Relaxed structures from a DFT study of Zn substituting for Ru at the Σ3 (112)[1-10] symmetric tilt grain boundary in CsCl-type RuAl

They can include metastable forms and reference structures, such as a clean host or a free molecule. Learned potentials proposed many of the starting structures, and made any amorphous part.

A periodic cell (Al64Ru63Zn), relaxed in r2SCAN:
128
Lattice="11.9321 0 0 0 11.9321 0 0 0 11.9321" pbc="T T T"
Ru 2.911 0 0.002
Ru 5.965 0 0
Ru 9.018 0 -0.001
Zn 11.931 0 0
Ru 11.93 2.912 0.001
Ru 2.985 2.987 0.001
Ru 5.965 2.981 0.001
Ru 8.944 2.987 0
Ru 2.979 5.966 0.001
Ru 5.965 5.966 0
Ru 8.95 5.966 0
Ru 11.931 5.966 0
Ru 2.985 8.945 0.001
Ru 8.944 8.945 0
Ru -0.001 9.021 0
Ru 5.965 8.952 0
Al 4.467 1.487 1.486
Al 7.463 1.486 1.486
Al 1.484 4.468 1.486
Al 4.476 4.476 1.489
Al 7.454 4.477 1.488
Al 10.444 4.468 1.486
Al 1.484 7.464 1.486
Al 4.476 7.456 1.489
Al 7.454 7.456 1.488
Al 10.444 7.464 1.486
Al 4.467 10.446 1.486
Al 7.463 10.446 1.486
Al 1.552 1.554 1.554
Al 10.375 1.554 1.554
Al 1.552 10.379 1.555
Al 10.376 10.378 1.554
Ru 11.929 0.001 2.913
Ru 2.986 0 2.986
Ru 5.966 0 2.981
Ru 8.945 0 2.987
Ru 3.003 3.005 3.005
Ru 5.966 2.981 2.982
Ru 8.926 3.005 3.005
Ru 11.931 2.987 2.986
Ru 2.98 5.966 2.982
Ru 5.965 5.966 2.98
Ru 8.95 5.966 2.983
Ru 11.931 5.966 2.981
Ru 3.003 8.927 3.005
Ru 8.926 8.927 3.005
Ru 11.931 8.945 2.987
Ru 5.965 8.951 2.982
Al 1.484 1.485 4.469
Al 4.476 1.488 4.477
Al 7.455 1.488 4.478
Al 10.444 1.486 4.469
Al 1.486 4.476 4.478
Al 4.482 4.482 4.483
Al 7.448 4.482 4.484
Al 10.443 4.476 4.478
Al 1.487 7.456 4.478
Al 4.482 7.45 4.483
Al 7.448 7.45 4.484
Al 10.443 7.457 4.478
Al 1.484 10.447 4.468
Al 4.476 10.444 4.477
Al 7.455 10.445 4.478
Al 10.445 10.446 4.469
Ru 2.979 0 5.966
Ru 5.965 0 5.966
Ru 8.951 0 5.967
Ru 11.931 0 5.966
Ru 2.98 2.981 5.966
Ru 5.965 2.979 5.966
Ru 8.949 2.981 5.967
Ru 11.931 2.98 5.966
Ru 2.978 5.966 5.966
Ru 5.965 5.966 5.966
Ru 8.951 5.966 5.967
Ru 11.931 5.966 5.966
Ru 2.98 8.951 5.966
Ru 5.965 8.953 5.966
Ru 8.949 8.951 5.967
Ru 11.931 8.953 5.967
Al 4.481 4.482 7.449
Al 7.448 4.482 7.45
Al 4.481 7.45 7.449
Al 7.447 7.45 7.45
Al 1.485 1.486 7.464
Al 4.475 1.488 7.455
Al 7.454 1.488 7.456
Al 10.445 1.485 7.465
Al 1.487 4.475 7.455
Al 10.443 4.476 7.455
Al 1.486 7.457 7.455
Al 10.443 7.456 7.455
Al 1.485 10.447 7.463
Al 4.475 10.445 7.455
Al 7.454 10.445 7.456
Al 10.445 10.447 7.464
Ru 2.985 0 8.946
Ru 8.944 0 8.947
Ru 3.003 3.005 8.928
Ru 8.926 3.005 8.928
Ru 11.931 2.987 8.946
Ru 3.003 8.927 8.928
Ru 8.927 8.928 8.928
Ru 11.931 8.945 8.946
Ru 0 -0.001 9.02
Ru 5.964 0 8.953
Ru 5.964 2.981 8.951
Ru 2.979 5.966 8.95
Ru 5.964 5.966 8.953
Ru 8.949 5.966 8.951
Ru 11.931 5.966 8.951
Ru 5.963 8.951 8.951
Al 4.466 1.486 10.447
Al 7.462 1.486 10.447
Al 1.553 1.554 10.38
Al 10.377 1.554 10.378
Al 1.485 4.468 10.447
Al 4.475 4.476 10.445
Al 7.454 4.476 10.444
Al 10.445 4.468 10.447
Al 1.485 7.464 10.447
Al 4.475 7.455 10.445
Al 7.454 7.457 10.444
Al 10.445 7.464 10.447
Al 1.554 10.378 10.379
Al 4.466 10.446 10.447
Al 7.462 10.446 10.447
Al 10.377 10.378 10.379

A periodic cell (Al88Ru87Zn), relaxed in r2SCAN with the first 24 atoms held:
176
Lattice="8.4373 5.1668 0 -8.4373 5.1668 0 0 0 27.0687" pbc="T T T"
Al 1.055 0.953 0
Ru -3.164 3.517 0
Ru 1.055 3.517 0
Ru 5.273 3.517 0
Al -3.164 6.119 0
Al 1.055 6.119 0
Al 5.273 6.119 0
Ru 1.055 8.684 0
Ru -5.273 5.135 1.256
Ru -1.054 5.135 1.256
Ru 3.164 5.135 1.256
Ru 7.382 5.135 1.256
Al -1.054 2.572 1.362
Al 3.164 2.572 1.362
Al -1.055 7.739 1.362
Al 3.164 7.739 1.362
Al -1.054 2.572 25.707
Al 3.164 2.572 25.707
Al -1.055 7.739 25.707
Al 3.164 7.739 25.707
Ru -5.273 5.135 25.813
Ru -1.054 5.135 25.813
Ru 3.164 5.135 25.813
Ru 7.382 5.135 25.813
Ru 1.053 1.686 2.456
Al -3.165 4.275 2.518
Al 1.053 4.274 2.515
Al 5.272 4.275 2.519
Ru -3.165 6.853 2.455
Ru 1.053 6.853 2.456
Ru 5.271 6.851 2.454
Al 1.053 9.441 2.515
Al -1.059 0.885 3.743
Ru -5.276 3.464 3.734
Ru -1.055 3.463 3.736
Ru 3.162 3.463 3.736
Al -5.275 6.053 3.745
Al -1.057 6.053 3.745
Al 3.164 6.052 3.744
Ru -1.054 8.629 3.736
Al -3.166 2.581 4.906
Al 1.055 2.587 4.922
Ru -7.386 5.177 4.926
Ru -3.165 5.179 4.934
Ru 1.056 5.177 4.927
Ru 5.272 5.174 4.935
Al -3.165 7.755 4.921
Al 1.053 7.753 4.922
Ru -1.056 1.759 6.164
Al -5.282 4.346 6.165
Al -1.047 4.347 6.167
Al 3.164 4.343 6.17
Ru -5.272 6.927 6.169
Ru -1.058 6.928 6.168
Ru 3.163 6.926 6.165
Al -1.056 9.51 6.17
Ru -3.164 3.457 7.333
Al 1.053 0.871 7.358
Ru 1.057 3.456 7.368
Ru 5.273 3.457 7.368
Al -3.163 6.045 7.378
Al 1.055 6.038 7.359
Al 5.274 6.039 7.368
Ru 1.052 8.623 7.367
Al -1.076 2.641 8.604
Al 3.172 2.628 8.616
Ru -5.278 5.208 8.6
Ru -1.051 5.207 8.602
Ru 3.166 5.206 8.602
Ru 7.381 5.206 8.603
Al -1.061 7.794 8.615
Al 3.187 7.808 8.604
Al -3.164 4.303 9.713
Ru 1.018 1.779 9.776
Al 5.274 4.321 9.791
Al 1.054 4.353 9.794
Ru 1.092 6.946 9.777
Ru 5.274 6.922 9.804
Al 1.057 9.519 9.794
Ru -3.164 6.885 9.866
Al -1.055 0.941 11.016
Al -5.365 6.146 10.955
Al -0.96 6.146 10.955
Al 3.167 6.108 11.015
Ru 3.156 3.524 11.076
Ru -5.236 3.565 11.107
Ru -1.09 3.565 11.106
Ru -1.045 8.691 11.076
Al -3.163 2.575 12.197
Al 1.036 2.65 12.164
Zn -3.163 5.279 12.225
Al 1.074 7.817 12.165
Al -3.164 7.887 12.19
Ru 5.274 5.238 12.276
Ru -7.377 5.252 12.288
Ru 1.051 5.251 12.289
Ru -1.056 1.662 13.534
Al 3.159 4.225 13.534
Ru -5.241 6.801 13.491
Ru -1.09 6.8 13.491
Ru 3.164 6.83 13.534
Al -1.049 9.39 13.533
Al -5.29 4.208 13.597
Al -1.038 4.207 13.596
Ru -7.39 5.155 14.812
Ru -3.164 5.157 14.805
Ru 1.061 5.155 14.811
Ru 5.273 5.167 14.797
Al 1.08 2.542 14.881
Al -3.164 2.571 14.917
Al -3.164 7.72 14.902
Al 1.03 7.708 14.881
Al -1.059 0.866 16.048
Ru -5.299 3.439 16.008
Ru -1.028 3.439 16.007
Ru 3.168 3.456 15.985
Al -5.267 6.024 16.032
Al -1.061 6.024 16.032
Al 3.167 6.033 16.047
Ru -1.058 8.622 15.984
Al -3.163 4.265 17.242
Ru 1.063 1.68 17.268
Al 1.062 4.258 17.29
Al 5.275 4.258 17.278
Ru -3.164 6.85 17.274
Ru 1.046 6.847 17.268
Ru 5.273 6.851 17.281
Al 1.05 9.425 17.29
Al -1.051 2.568 18.459
Al 3.165 2.57 18.453
Ru -5.27 5.147 18.465
Ru -1.058 5.147 18.465
Ru 3.165 5.147 18.463
Ru 7.382 5.146 18.464
Al -1.058 7.737 18.452
Al 3.158 7.735 18.459
Al 1.054 0.822 19.703
Ru -3.165 3.411 19.691
Ru 1.054 3.406 19.705
Ru 5.272 3.407 19.699
Al -3.164 5.992 19.704
Al 1.055 5.989 19.702
Al 5.273 5.989 19.709
Ru 1.052 8.572 19.705
Ru -1.055 1.717 20.9
Al -5.274 4.302 20.898
Al -1.058 4.302 20.898
Al 3.164 4.303 20.897
Ru -5.275 6.884 20.899
Ru -1.054 6.884 20.899
Ru 3.164 6.884 20.9
Al -1.058 9.47 20.897
Al -3.165 2.556 22.142
Al 1.053 2.553 22.15
Ru -7.385 5.145 22.137
Ru -3.166 5.145 22.137
Ru 1.053 5.144 22.137
Ru 5.271 5.144 22.14
Al -3.165 7.721 22.147
Al 1.055 7.72 22.15
Al -1.057 0.863 23.324
Ru -5.273 3.442 23.331
Ru -1.057 3.441 23.33
Ru 3.163 3.441 23.33
Al -5.277 6.03 23.323
Al -1.057 6.03 23.323
Al 3.161 6.03 23.324
Ru -1.056 8.607 23.329
Ru 1.053 1.67 24.614
Al -3.164 4.26 24.552
Al 1.054 4.259 24.551
Al 5.273 4.26 24.553
Ru -3.166 6.838 24.613
Ru 1.053 6.837 24.614
Ru 5.271 6.839 24.613
Al 1.053 9.426 24.552

A periodic cell (Al88Ru87Zn), relaxed in r2SCAN with the first 24 atoms held:
176
Lattice="8.4373 5.1668 0 -8.4373 5.1668 0 0 0 27.0687" pbc="T T T"
Al 1.055 0.953 0
Ru -3.164 3.517 0
Ru 1.055 3.517 0
Ru 5.273 3.517 0
Al -3.164 6.119 0
Al 1.055 6.119 0
Al 5.273 6.119 0
Ru 1.055 8.684 0
Ru -5.273 5.135 1.256
Ru -1.054 5.135 1.256
Ru 3.164 5.135 1.256
Ru 7.382 5.135 1.256
Al -1.054 2.572 1.362
Al 3.164 2.572 1.362
Al -1.055 7.739 1.362
Al 3.164 7.739 1.362
Al -1.054 2.572 25.707
Al 3.164 2.572 25.707
Al -1.055 7.739 25.707
Al 3.164 7.739 25.707
Ru -5.273 5.135 25.813
Ru -1.054 5.135 25.813
Ru 3.164 5.135 25.813
Ru 7.382 5.135 25.813
Ru 1.053 1.679 2.454
Al -3.166 4.267 2.514
Al 1.054 4.267 2.515
Al 5.272 4.266 2.516
Ru -3.165 6.845 2.455
Ru 1.053 6.846 2.454
Ru 5.271 6.845 2.455
Al 1.053 9.434 2.515
Al -1.057 0.875 3.744
Ru -5.275 3.453 3.736
Ru -1.057 3.452 3.733
Ru 3.162 3.453 3.736
Al -5.277 6.042 3.742
Al -1.056 6.042 3.744
Al 3.162 6.041 3.742
Ru -1.056 8.62 3.737
Al -3.163 2.57 4.918
Al 1.05 2.57 4.918
Ru -7.384 5.161 4.928
Ru -3.167 5.161 4.925
Ru 1.055 5.161 4.926
Ru 5.273 5.161 4.928
Al -3.167 7.737 4.919
Al 1.054 7.737 4.919
Ru -1.056 1.733 6.168
Al -5.275 4.323 6.167
Al -1.055 4.316 6.152
Al 3.164 4.323 6.166
Ru -5.278 6.905 6.163
Ru -1.056 6.905 6.165
Ru 3.166 6.905 6.163
Al -1.056 9.489 6.17
Al 1.051 0.847 7.365
Ru -3.163 3.432 7.361
Ru 1.054 3.432 7.362
Ru 5.274 3.434 7.363
Al -3.171 6.017 7.354
Al 1.059 6.017 7.354
Al 5.275 6.013 7.364
Ru 1.054 8.601 7.362
Al -1.054 2.59 8.61
Al 3.159 2.6 8.607
Ru -5.273 5.176 8.596
Ru -1.055 5.167 8.568
Ru 3.164 5.176 8.596
Ru 7.382 5.164 8.61
Al -1.054 7.761 8.612
Al 3.17 7.767 8.607
Ru 1.052 1.715 9.796
Al -3.15 4.302 9.781
Al 1.042 4.302 9.781
Al 5.273 4.293 9.79
Ru -3.167 6.888 9.783
Ru 1.059 6.887 9.783
Ru 5.278 6.882 9.795
Al 1.056 9.46 9.79
Al -1.052 6.038 10.944
Al -1.053 0.883 11.024
Al -5.273 6.079 11.015
Al 3.167 6.08 11.015
Ru -5.239 3.509 11.056
Ru -1.054 3.488 11.075
Ru 3.132 3.509 11.055
Ru -1.054 8.603 11.132
Al -3.244 7.783 12.125
Al 1.136 7.782 12.125
Al -3.16 2.593 12.176
Al 1.052 2.592 12.176
Ru -7.371 5.188 12.269
Ru -3.133 5.222 12.275
Ru 1.027 5.22 12.275
Ru 5.264 5.189 12.268
Ru -1.056 1.664 13.534
Al -1.054 4.163 13.534
Al -5.251 4.252 13.534
Al 3.144 4.252 13.534
Zn -1.054 6.793 13.533
Ru -5.273 6.852 13.534
Ru 3.161 6.852 13.534
Al -1.055 9.478 13.533
Ru -7.373 5.193 14.798
Ru -3.135 5.226 14.791
Ru 1.025 5.227 14.79
Ru 5.263 5.192 14.798
Al -3.16 2.597 14.89
Al 1.052 2.597 14.89
Al -3.244 7.787 14.941
Al 1.136 7.788 14.941
Ru -1.053 8.607 15.935
Al -1.054 0.886 16.045
Ru -5.239 3.513 16.011
Ru -1.054 3.491 15.991
Ru 3.132 3.512 16.011
Al -1.054 6.041 16.122
Al -5.274 6.082 16.053
Al 3.166 6.082 16.053
Ru 1.051 1.718 17.271
Al -3.149 4.306 17.286
Al 1.042 4.306 17.285
Al 5.274 4.297 17.277
Ru -3.168 6.891 17.284
Ru 1.059 6.891 17.284
Ru 5.277 6.885 17.271
Al 1.058 9.463 17.277
Al -1.056 2.593 18.457
Al 3.158 2.603 18.461
Ru -5.272 5.179 18.472
Ru -1.054 5.17 18.499
Ru 3.164 5.178 18.471
Ru 7.383 5.167 18.457
Al -1.055 7.764 18.455
Al 3.169 7.77 18.461
Al 1.053 0.849 19.703
Ru -3.164 3.434 19.706
Ru 1.052 3.434 19.705
Ru 5.273 3.436 19.704
Al -3.169 6.018 19.714
Al 1.061 6.018 19.714
Al 5.276 6.015 19.703
Ru 1.052 8.602 19.705
Ru -1.055 1.734 20.9
Al -5.277 4.324 20.901
Al -1.057 4.318 20.916
Al 3.163 4.324 20.901
Ru -5.276 6.907 20.905
Ru -1.055 6.907 20.903
Ru 3.167 6.907 20.905
Al -1.057 9.491 20.898
Al 1.052 2.571 22.15
Ru -7.385 5.162 22.14
Ru -3.168 5.162 22.143
Ru 1.054 5.162 22.142
Ru 5.272 5.161 22.14
Al -3.166 7.737 22.149
Al 1.055 7.737 22.15
Al -3.162 2.57 22.15
Al -1.058 0.875 23.324
Ru -5.273 3.453 23.333
Ru -1.056 3.451 23.336
Ru 3.163 3.453 23.333
Al -5.278 6.042 23.326
Al -1.058 6.042 23.324
Al 3.162 6.042 23.326
Ru -1.055 8.619 23.332
Ru 1.053 1.678 24.615
Al -3.165 4.267 24.554
Al 1.054 4.267 24.554
Al 5.273 4.267 24.552
Ru -3.166 6.845 24.614
Ru 1.052 6.845 24.615
Ru 5.271 6.844 24.614
Al 1.054 9.433 24.553

A periodic cell (Al88Ru87Zn), relaxed in r2SCAN with the first 24 atoms held:
176
Lattice="8.4373 5.1668 0 -8.4373 5.1668 0 0 0 27.0687" pbc="T T T"
Al 1.055 0.953 0
Ru -3.164 3.517 0
Ru 1.055 3.517 0
Ru 5.273 3.517 0
Al -3.164 6.119 0
Al 1.055 6.119 0
Al 5.273 6.119 0
Ru 1.055 8.684 0
Ru -5.273 5.135 1.256
Ru -1.054 5.135 1.256
Ru 3.164 5.135 1.256
Ru 7.382 5.135 1.256
Al -1.054 2.572 1.362
Al 3.164 2.572 1.362
Al -1.055 7.739 1.362
Al 3.164 7.739 1.362
Al -1.054 2.572 25.707
Al 3.164 2.572 25.707
Al -1.055 7.739 25.707
Al 3.164 7.739 25.707
Ru -5.273 5.135 25.813
Ru -1.054 5.135 25.813
Ru 3.164 5.135 25.813
Ru 7.382 5.135 25.813
Ru 1.052 1.676 2.456
Al -3.162 4.264 2.516
Al 1.05 4.264 2.515
Al 5.271 4.265 2.518
Ru -3.169 6.844 2.455
Ru 1.056 6.844 2.455
Ru 5.273 6.842 2.456
Al 1.054 9.431 2.517
Al -1.057 0.87 3.749
Ru -5.272 3.449 3.736
Ru -1.055 3.441 3.741
Ru 3.16 3.449 3.736
Al -5.278 6.038 3.745
Al -1.057 6.027 3.722
Al 3.165 6.038 3.745
Ru -1.056 8.614 3.739
Al -3.162 2.563 4.923
Al 1.051 2.562 4.924
Ru -7.385 5.156 4.931
Ru -3.165 5.155 4.927
Ru 1.055 5.154 4.926
Ru 5.274 5.156 4.932
Al -3.173 7.735 4.919
Al 1.062 7.734 4.92
Ru -1.055 6.886 6.122
Ru -1.055 1.721 6.175
Al -5.272 4.314 6.167
Al -1.054 4.306 6.169
Al 3.162 4.315 6.167
Ru -5.277 6.895 6.169
Ru 3.167 6.895 6.169
Al -1.054 9.479 6.183
Al 1.054 0.836 7.375
Ru -3.162 3.424 7.364
Ru 1.055 3.424 7.365
Ru 5.267 3.43 7.366
Al -3.144 6.018 7.357
Al 1.037 6.017 7.356
Al 5.276 6.003 7.375
Ru 1.063 8.596 7.367
Al -1.054 7.714 8.496
Al -1.053 2.577 8.614
Al 3.166 2.599 8.616
Ru -5.234 5.185 8.59
Ru -1.054 5.161 8.601
Ru 3.126 5.185 8.59
Al 3.165 7.766 8.615
Ru 7.383 5.121 8.667
Al 5.181 4.316 9.743
Al 1.151 9.483 9.744
Ru 1.057 1.706 9.8
Al -3.155 4.288 9.789
Al 1.049 4.288 9.79
Ru -3.12 6.911 9.819
Ru 1.013 6.912 9.818
Ru 5.274 6.872 9.8
Al -1.053 0.975 11.028
Al -5.277 6.044 11.023
Al -1.052 5.97 11.025
Al 3.171 6.044 11.023
Ru -5.261 3.47 11.077
Ru -1.054 3.479 11.084
Ru 3.155 3.47 11.077
Zn -1.053 8.642 11.063
Al -3.157 2.557 12.182
Al 1.05 2.559 12.182
Ru -7.442 5.119 12.225
Ru 5.335 5.117 12.226
Al -3.256 7.698 12.221
Al 1.147 7.7 12.22
Ru -3.16 5.177 12.273
Ru 1.053 5.178 12.273
Ru -1.055 1.678 13.543
Al -5.292 4.22 13.528
Al 3.181 4.22 13.529
Al -1.054 4.266 13.549
Ru -5.323 6.806 13.546
Ru 3.213 6.806 13.546
Ru -1.055 6.91 13.487
Al -1.053 9.461 13.648
Ru -7.372 5.231 14.819
Ru -3.178 5.23 14.795
Ru 1.067 5.232 14.796
Ru 5.261 5.231 14.82
Al -3.151 2.629 14.901
Al 1.044 2.63 14.9
Al -3.174 7.797 14.904
Al 1.067 7.798 14.903
Ru -5.262 3.507 15.992
Ru -1.053 3.514 15.994
Ru 3.155 3.507 15.992
Al -1.055 6.083 16.02
Ru -1.053 8.654 16.02
Al -1.054 0.914 16.055
Al -5.276 6.088 16.07
Al 3.166 6.088 16.07
Ru 1.049 1.738 17.28
Al -3.161 4.313 17.282
Al 1.056 4.314 17.282
Al 5.27 4.315 17.275
Ru -3.16 6.899 17.274
Ru 1.051 6.899 17.274
Ru 5.278 6.904 17.28
Al 1.062 9.482 17.275
Al -1.056 2.617 18.462
Al 3.164 2.612 18.457
Ru -5.271 5.187 18.473
Ru -1.053 5.194 18.462
Ru 3.165 5.187 18.473
Ru 7.384 5.188 18.468
Al -1.056 7.777 18.471
Al 3.162 7.778 18.457
Al 1.055 0.859 19.708
Ru -3.166 3.445 19.705
Ru 1.054 3.444 19.705
Ru 5.27 3.444 19.702
Al -3.162 6.026 19.709
Al 1.055 6.026 19.709
Al 5.274 6.026 19.708
Ru 1.055 8.611 19.702
Ru -1.054 1.747 20.903
Al -5.275 4.331 20.904
Al -1.056 4.332 20.898
Al 3.163 4.331 20.904
Ru -5.273 6.914 20.902
Ru -1.054 6.912 20.907
Ru 3.164 6.913 20.902
Al -1.056 9.497 20.901
Al -3.164 2.576 22.15
Al 1.055 2.576 22.15
Ru -7.385 5.167 22.14
Ru -3.165 5.167 22.141
Ru 1.052 5.167 22.141
Ru 5.272 5.167 22.14
Al -3.164 7.743 22.148
Al 1.056 7.743 22.148
Al -1.057 0.879 23.325
Ru -5.274 3.457 23.334
Ru -1.055 3.456 23.332
Ru 3.164 3.456 23.333
Al -5.276 6.046 23.324
Al -1.057 6.045 23.327
Al 3.162 6.046 23.325
Ru -1.055 8.623 23.333
Ru 1.053 1.68 24.615
Al -3.164 4.269 24.553
Al 1.054 4.269 24.553
Al 5.273 4.27 24.552
Ru -3.166 6.848 24.615
Ru 1.053 6.847 24.614
Ru 5.272 6.847 24.615
Al 1.054 9.436 24.553

A slab (Al88Ru87Zn, net moment 6.2 μB), relaxed in r2SCAN with the first 24 atoms held:
176
Lattice="8.4373 5.1668 0 -8.4373 5.1668 0 0 0 38.54" pbc="T T F"
Al -1.054 2.571 17.3
Al 3.165 2.571 17.3
Al -1.054 7.738 17.3
Al 3.165 7.738 17.3
Ru -5.272 5.135 17.399
Ru -1.054 5.135 17.399
Ru 3.165 5.136 17.399
Ru 7.383 5.135 17.399
Al 1.055 0.956 18.665
Ru -3.163 3.521 18.657
Ru 1.055 3.522 18.657
Ru 5.274 3.521 18.657
Al -3.163 6.123 18.665
Al 1.055 6.123 18.665
Al 5.274 6.123 18.665
Ru 1.055 8.688 18.657
Ru -5.272 5.139 19.915
Ru -1.054 5.139 19.915
Ru 3.165 5.139 19.915
Ru 7.383 5.139 19.915
Al -1.054 2.576 20.02
Al 3.165 2.576 20.02
Al -1.054 7.743 20.02
Al 3.165 7.743 20.02
Al 1.067 2.474 6.498
Al -3.162 2.693 6.544
Ru -7.367 5.083 6.521
Ru 1.048 5.081 6.524
Ru -3.163 5.175 6.489
Al 1.042 7.642 6.498
Al -3.164 7.669 6.527
Zn 5.276 5.02 6.559
Ru -5.31 3.543 7.537
Ru -1.017 3.543 7.536
Ru 3.164 3.556 7.511
Ru -1.055 8.723 7.512
Al -0.995 0.961 7.646
Al -5.255 6.11 7.645
Al -1.071 6.111 7.644
Al 3.112 6.13 7.648
Ru 5.275 6.858 8.781
Ru 1.075 1.727 8.881
Al -3.162 4.312 8.864
Al 1.059 4.303 8.904
Ru -3.163 6.903 8.878
Ru 1.037 6.892 8.879
Al 1.052 9.471 8.901
Al 5.274 4.249 8.991
Al -1.059 2.61 10.009
Al 3.172 2.622 10.03
Ru 3.17 5.191 10.048
Ru 7.378 5.191 10.048
Al -1.06 7.788 10.03
Al 3.172 7.777 10.009
Ru -5.27 5.18 10.069
Ru -1.056 5.181 10.069
Al 1.052 0.844 11.299
Ru -3.163 3.432 11.27
Ru 1.05 3.425 11.288
Ru 5.274 3.428 11.33
Al -3.162 6.017 11.296
Al 1.059 6.011 11.299
Al 5.275 6.02 11.283
Ru 1.061 8.592 11.286
Ru -1.058 1.733 12.476
Al -5.271 4.313 12.493
Al -1.057 4.314 12.493
Al 3.156 4.322 12.486
Ru -5.275 6.897 12.479
Ru -1.05 6.899 12.48
Ru 3.169 6.899 12.476
Al -1.046 9.49 12.486
Al -3.164 2.569 13.729
Al 1.052 2.566 13.734
Ru -7.383 5.156 13.73
Ru -3.164 5.155 13.723
Ru 1.054 5.156 13.73
Ru 5.273 5.159 13.726
Al 1.059 7.733 13.734
Al -3.163 7.727 13.753
Al -1.057 0.876 14.907
Ru -5.275 3.449 14.923
Ru -1.054 3.45 14.923
Ru 3.162 3.451 14.919
Al -5.274 6.04 14.908
Al -1.057 6.041 14.908
Al 3.163 6.042 14.907
Ru -1.052 8.618 14.919
Al -3.165 4.266 16.138
Al 1.055 4.267 16.143
Al 5.273 4.266 16.14
Al 1.054 9.434 16.143
Ru 1.053 1.68 16.205
Ru -3.165 6.843 16.206
Ru 1.054 6.847 16.205
Ru 5.273 6.846 16.205
Ru 1.054 1.69 21.119
Ru -3.165 6.856 21.119
Ru 1.054 6.856 21.119
Ru 5.272 6.857 21.119
Al -3.164 4.277 21.177
Al 1.055 4.277 21.177
Al 5.273 4.277 21.177
Al 1.054 9.444 21.177
Al -1.056 0.877 22.4
Ru -5.273 3.458 22.395
Ru -1.055 3.458 22.395
Ru 3.164 3.457 22.395
Al -5.275 6.044 22.4
Al -1.056 6.044 22.4
Al 3.162 6.044 22.4
Ru -1.055 8.624 22.395
Al -3.164 2.584 23.592
Al 1.055 2.584 23.592
Ru -7.383 5.172 23.595
Ru -3.164 5.172 23.595
Ru 1.054 5.172 23.595
Ru 5.273 5.172 23.595
Al -3.164 7.751 23.592
Al 1.055 7.751 23.592
Ru -1.054 1.735 24.824
Al -5.273 4.319 24.824
Al -1.054 4.318 24.824
Al 3.164 4.319 24.824
Ru -5.272 6.902 24.824
Ru -1.054 6.902 24.824
Ru 3.165 6.902 24.823
Al -1.054 9.485 24.824
Al 1.056 0.861 26.032
Ru -3.163 3.444 26.049
Ru 1.056 3.444 26.049
Ru 5.274 3.444 26.049
Al -3.163 6.028 26.032
Al 1.056 6.028 26.032
Al 5.275 6.028 26.032
Ru 1.056 8.611 26.049
Al -1.053 2.589 27.25
Al 3.165 2.589 27.251
Ru -5.272 5.167 27.255
Ru -1.053 5.167 27.255
Ru 3.165 5.167 27.255
Ru 7.384 5.167 27.255
Al -1.053 7.756 27.251
Al 3.165 7.756 27.25
Ru 1.056 1.743 28.466
Al -3.162 4.339 28.51
Al 1.057 4.339 28.51
Al 5.275 4.339 28.51
Ru -3.163 6.909 28.466
Ru 1.056 6.909 28.466
Ru 5.274 6.909 28.466
Al 1.057 9.505 28.51
Al -1.054 0.86 29.638
Al -5.272 6.027 29.638
Al -1.054 6.026 29.638
Al 3.165 6.027 29.638
Ru -5.272 3.454 29.677
Ru -1.053 3.454 29.677
Ru 3.165 3.454 29.677
Ru -1.053 8.62 29.677
Al -3.162 2.676 30.885
Al 1.056 2.675 30.885
Al -3.163 7.842 30.885
Al 1.057 7.842 30.885
Ru -7.383 5.277 31.017
Ru -3.165 5.277 31.017
Ru 1.054 5.277 31.017
Ru 5.273 5.277 31.017
Ru -1.053 1.644 32.009
Al -5.274 4.206 32.041
Al -1.056 4.206 32.041
Al 3.163 4.206 32.041
Ru -5.272 6.811 32.009
Ru -1.053 6.811 32.009
Ru 3.165 6.811 32.009
Al -1.056 9.373 32.042
